Relaxed structures: Fm-3m Rh(100) on P-4m2 AlInAs2(100) [zincblende (110)]

10 cells of Rh(100) on 3 of AlInAs2(100), with [01-3] along [001]; the film is strained by +3.5% and −1.7% in the plane and −0.6% along its normal. The learned potential PET-MAD placed the film on the substrate, for up to three pairs of terminations. DFT then relaxed up to 6 Å on each side of the interface, with the rest of the substrate held and the rest of the film rigid, and the same atoms of each slab alone.

The interface (Al18As36In18Rh70), relaxed in r2SCAN+rVV10:
142
Lattice="0 5.8982 0 -12.4194 0 0 0 0 50.4" pbc="T T F"
As -10.351 4.077 7.296
As -6.212 4.077 7.296
As -2.072 4.077 7.296
In -8.281 5.458 7.95
In -4.142 5.458 7.95
In -0.002 5.458 7.95
As -8.278 1.599 9.542
As -4.139 1.599 9.542
As 0.001 1.599 9.542
Al -10.348 2.947 9.477
Al -6.208 2.947 9.477
Al -2.068 2.947 9.477
As -10.346 4.267 11.599
As -6.206 4.267 11.599
As -2.066 4.267 11.599
In -12.415 5.884 11.638
In -8.275 5.884 11.638
In -4.136 5.884 11.638
As -8.28 1.601 13.683
As -4.14 1.601 13.683
As 0 1.601 13.683
Al -10.35 2.949 13.683
Al -6.21 2.949 13.683
Al -2.07 2.949 13.683
In -8.28 0 15.753
In -4.14 0 15.753
In 0 0 15.753
As -10.35 4.297 15.753
As -6.21 4.297 15.753
As -2.07 4.297 15.753
As -8.28 1.601 17.823
As -4.14 1.601 17.823
As 0 1.601 17.823
Al -10.35 2.949 17.823
Al -6.21 2.949 17.823
Al -2.07 2.949 17.823
In -8.28 0 19.893
In -4.14 0 19.893
In 0 0 19.893
As -10.35 4.297 19.893
As -6.21 4.297 19.893
As -2.07 4.297 19.893
As -8.28 1.601 21.963
As -4.14 1.601 21.963
As 0 1.601 21.963
Al -10.35 2.949 21.963
Al -6.21 2.949 21.963
Al -2.07 2.949 21.963
In -8.28 0 24.033
In -4.14 0 24.033
In 0 0 24.033
As -10.35 4.297 24.033
As -6.21 4.297 24.033
As -2.07 4.297 24.033
As -8.323 1.679 26.047
As -4.098 1.675 26.021
Al -6.195 2.894 26.001
Al -10.548 2.853 26.053
Al -1.905 2.899 26.085
As -0.02 1.355 26.368
In -8.256 5.726 27.808
In -4.186 0.005 27.968
As -6.18 4.125 28.075
As -10.37 4.254 28.108
As -2.059 4.42 28.087
In -12.359 5.506 29.454
Al -6.515 2.929 30.261
Al -9.436 3.691 30.288
Al -2.865 3.869 30.312
As -7.966 0.316 30.415
As -4.086 1.284 30.373
As -0.272 2.554 30.391
Rh -6.018 0.883 31.81
Rh -2.237 1.998 31.85
Rh -12.17 0.782 31.897
Rh -8.51 2.103 31.854
Rh -4.731 3.244 31.873
Rh -7.279 4.437 31.944
Rh -1.024 4.401 31.935
Rh -9.763 5.569 31.946
Rh -11.007 3.206 32.036
Rh -3.501 5.555 32.001
Rh -1.643 0.248 33.823
Rh -7.874 0.298 33.834
Rh -10.36 1.446 33.825
Rh -4.16 1.463 33.818
Rh -6.633 2.63 33.799
Rh -0.453 2.601 33.819
Rh -9.105 3.824 33.83
Rh -2.873 3.777 33.822
Rh -5.387 4.984 33.791
Rh -11.586 4.977 33.853
Rh -12.221 0.855 35.682
Rh -6.013 0.857 35.681
Rh -2.282 2.018 35.706
Rh -8.49 2.051 35.682
Rh -10.964 3.205 35.696
Rh -4.765 3.22 35.667
Rh -7.232 4.396 35.674
Rh -1.042 4.385 35.692
Rh -9.74 5.591 35.698
Rh -3.526 5.571 35.657
Rh -7.87 0.266 37.563
Rh -1.66 0.266 37.563
Rh -10.353 1.445 37.563
Rh -4.144 1.445 37.563
Rh -6.628 2.625 37.563
Rh -0.418 2.625 37.563
Rh -9.111 3.805 37.563
Rh -2.902 3.805 37.563
Rh -11.595 4.984 37.563
Rh -5.386 4.984 37.563
Rh -12.215 0.856 39.446
Rh -6.005 0.856 39.446
Rh -8.489 2.036 39.446
Rh -2.279 2.036 39.446
Rh -10.973 3.215 39.446
Rh -4.763 3.215 39.446
Rh -7.247 4.395 39.446
Rh -1.037 4.395 39.446
Rh -9.731 5.574 39.446
Rh -3.521 5.574 39.446
Rh -7.869 0.265 41.327
Rh -1.659 0.265 41.327
Rh -10.353 1.444 41.327
Rh -4.143 1.444 41.327
Rh -6.627 2.624 41.327
Rh -0.417 2.624 41.327
Rh -9.111 3.804 41.327
Rh -2.901 3.804 41.327
Rh -11.595 4.983 41.327
Rh -5.385 4.983 41.327
Rh -12.213 0.855 43.115
Rh -6.003 0.855 43.115
Rh -8.487 2.034 43.115
Rh -2.277 2.034 43.115
Rh -10.971 3.214 43.115
Rh -4.761 3.214 43.115
Rh -7.245 4.393 43.115
Rh -1.035 4.393 43.115
Rh -9.729 5.573 43.115
Rh -3.519 5.573 43.115

The strained slab of Fm-3m Rh(100) alone (Rh70), relaxed in r2SCAN+rVV10:
70
Lattice="0 5.8982 0 -12.4194 0 0 0 0 25.6" pbc="T T F"
Rh -12.225 0.86 7.236
Rh -6.015 0.86 7.236
Rh -8.499 2.04 7.236
Rh -2.289 2.04 7.236
Rh -10.983 3.219 7.236
Rh -4.773 3.219 7.236
Rh -7.257 4.399 7.236
Rh -1.047 4.399 7.236
Rh -9.741 5.579 7.236
Rh -3.531 5.579 7.236
Rh -7.878 0.27 9.034
Rh -1.668 0.27 9.034
Rh -10.362 1.45 9.034
Rh -4.152 1.45 9.034
Rh -6.636 2.629 9.034
Rh -0.426 2.629 9.034
Rh -9.12 3.809 9.034
Rh -2.91 3.809 9.034
Rh -11.604 4.989 9.034
Rh -5.394 4.989 9.034
Rh -12.225 0.86 10.912
Rh -6.015 0.86 10.912
Rh -8.499 2.04 10.912
Rh -2.289 2.04 10.912
Rh -10.983 3.219 10.912
Rh -4.773 3.219 10.912
Rh -7.257 4.399 10.912
Rh -1.047 4.399 10.912
Rh -9.741 5.579 10.912
Rh -3.531 5.579 10.912
Rh -7.878 0.27 12.8
Rh -1.669 0.27 12.8
Rh -10.362 1.45 12.8
Rh -4.152 1.45 12.8
Rh -6.636 2.63 12.8
Rh -0.427 2.63 12.8
Rh -9.12 3.809 12.8
Rh -2.911 3.809 12.8
Rh -11.604 4.989 12.8
Rh -5.394 4.989 12.8
Rh -12.224 0.861 14.682
Rh -6.014 0.861 14.682
Rh -8.498 2.04 14.682
Rh -2.288 2.04 14.682
Rh -10.982 3.22 14.682
Rh -4.772 3.22 14.682
Rh -7.256 4.4 14.682
Rh -1.046 4.4 14.682
Rh -9.74 5.579 14.682
Rh -3.53 5.579 14.682
Rh -7.878 0.269 16.563
Rh -1.668 0.269 16.563
Rh -10.362 1.449 16.563
Rh -4.152 1.449 16.563
Rh -6.636 2.629 16.563
Rh -0.426 2.629 16.563
Rh -9.12 3.808 16.563
Rh -2.91 3.808 16.563
Rh -11.604 4.988 16.563
Rh -5.394 4.988 16.563
Rh -12.222 0.859 18.351
Rh -6.012 0.859 18.351
Rh -8.496 2.039 18.351
Rh -2.286 2.039 18.351
Rh -10.98 3.219 18.351
Rh -4.77 3.219 18.351
Rh -7.254 4.398 18.351
Rh -1.044 4.398 18.351
Rh -9.738 5.578 18.351
Rh -3.528 5.578 18.351

The interface (Al18As36In18Rh70), relaxed in r2SCAN+rVV10:
142
Lattice="0 5.8982 0 -12.4194 0 0 0 0 50.4" pbc="T T F"
As -8.284 1.471 7.117
As -4.144 1.471 7.117
As -0.004 1.471 7.117
Al -10.353 2.555 7.859
Al -6.213 2.555 7.859
Al -2.074 2.555 7.859
In -12.418 0.035 9.348
In -8.278 0.035 9.348
In -4.138 0.035 9.348
As -10.349 4.321 9.527
As -6.209 4.321 9.527
As -2.07 4.321 9.527
As -8.28 1.577 11.514
As -4.14 1.577 11.514
As 0 1.577 11.514
Al -10.35 2.933 11.569
Al -6.21 2.933 11.569
Al -2.07 2.933 11.569
In -8.28 0 13.612
In -4.14 0 13.612
In 0 0 13.612
As -10.35 4.297 13.612
As -6.21 4.297 13.612
As -2.07 4.297 13.612
As -8.28 1.601 15.682
As -4.14 1.601 15.682
As 0 1.601 15.682
Al -10.35 2.949 15.682
Al -6.21 2.949 15.682
Al -2.07 2.949 15.682
In -8.28 0 17.752
In -4.14 0 17.752
In 0 0 17.752
As -10.35 4.297 17.752
As -6.21 4.297 17.752
As -2.07 4.297 17.752
As -8.28 1.601 19.822
As -4.14 1.601 19.822
As 0 1.601 19.822
Al -10.35 2.949 19.822
Al -6.21 2.949 19.822
Al -2.07 2.949 19.822
In -8.28 0 21.892
In -4.14 0 21.892
In 0 0 21.892
As -10.35 4.297 21.892
As -6.21 4.297 21.892
As -2.07 4.297 21.892
As -8.28 1.601 23.961
As -4.14 1.601 23.961
As 0 1.601 23.961
Al -10.35 2.949 23.961
Al -6.21 2.949 23.961
Al -2.07 2.949 23.961
In -8.276 5.838 25.937
In -4.087 0.006 26.039
As -6.184 4.323 26.01
In -0.045 5.897 26.036
As -2.068 4.245 26.117
As -10.364 4.296 26.055
As -8.204 1.451 28.016
As -4.13 1.712 28.047
Al -10.256 2.804 28.039
Al -6.248 2.955 28.048
As -0.031 1.66 28.074
Al -2.084 3.117 28.396
In -8.649 5.582 30.016
In -11.724 0.249 30.138
In -4.937 0.596 30.219
As -2.363 4.763 30.428
As -6.263 3.751 30.49
As -10.119 2.837 30.579
Rh -4.361 4.46 31.903
Rh -8.184 3.349 31.987
Rh -6.897 5.704 32
Rh -9.46 1.004 32.117
Rh -11.934 2.149 32.135
Rh -10.697 4.569 32.065
Rh -0.804 5.648 32.142
Rh -3.183 0.977 32.185
Rh -5.694 2.147 32.174
Rh -1.929 3.227 32.168
Rh -7.568 1.555 33.938
Rh -8.797 5.107 33.945
Rh -5.065 0.344 33.966
Rh -11.31 0.392 33.987
Rh -1.324 1.515 34.019
Rh -3.833 2.723 33.975
Rh -10.045 2.768 33.975
Rh -6.321 3.941 33.96
Rh -0.121 3.911 33.994
Rh -2.629 5.071 33.988
Rh -9.415 0.97 35.825
Rh -3.223 0.953 35.844
Rh -5.705 2.144 35.816
Rh -8.188 3.33 35.833
Rh -1.979 3.319 35.844
Rh -10.662 4.518 35.834
Rh -6.945 5.694 35.821
Rh -11.912 2.16 35.864
Rh -4.464 4.485 35.858
Rh -0.718 5.665 35.873
Rh -11.288 0.376 37.721
Rh -5.078 0.376 37.721
Rh -7.562 1.555 37.721
Rh -1.353 1.555 37.721
Rh -10.046 2.735 37.721
Rh -3.836 2.735 37.721
Rh -6.32 3.914 37.721
Rh -0.111 3.914 37.721
Rh -8.804 5.094 37.721
Rh -2.595 5.094 37.721
Rh -9.424 0.966 39.604
Rh -3.214 0.966 39.604
Rh -11.908 2.146 39.604
Rh -5.698 2.146 39.604
Rh -8.182 3.325 39.604
Rh -1.972 3.325 39.604
Rh -10.666 4.505 39.604
Rh -4.456 4.505 39.604
Rh -6.94 5.684 39.604
Rh -0.73 5.684 39.604
Rh -11.287 0.375 41.485
Rh -5.078 0.375 41.485
Rh -7.562 1.554 41.485
Rh -1.352 1.554 41.485
Rh -10.046 2.734 41.485
Rh -3.836 2.734 41.485
Rh -6.32 3.914 41.485
Rh -0.11 3.914 41.485
Rh -8.803 5.093 41.485
Rh -2.594 5.093 41.485
Rh -9.422 0.964 43.273
Rh -3.212 0.964 43.273
Rh -11.905 2.144 43.273
Rh -5.696 2.144 43.273
Rh -8.18 3.324 43.273
Rh -1.97 3.324 43.273
Rh -10.664 4.503 43.273
Rh -4.454 4.503 43.273
Rh -6.938 5.683 43.273
Rh -0.728 5.683 43.273
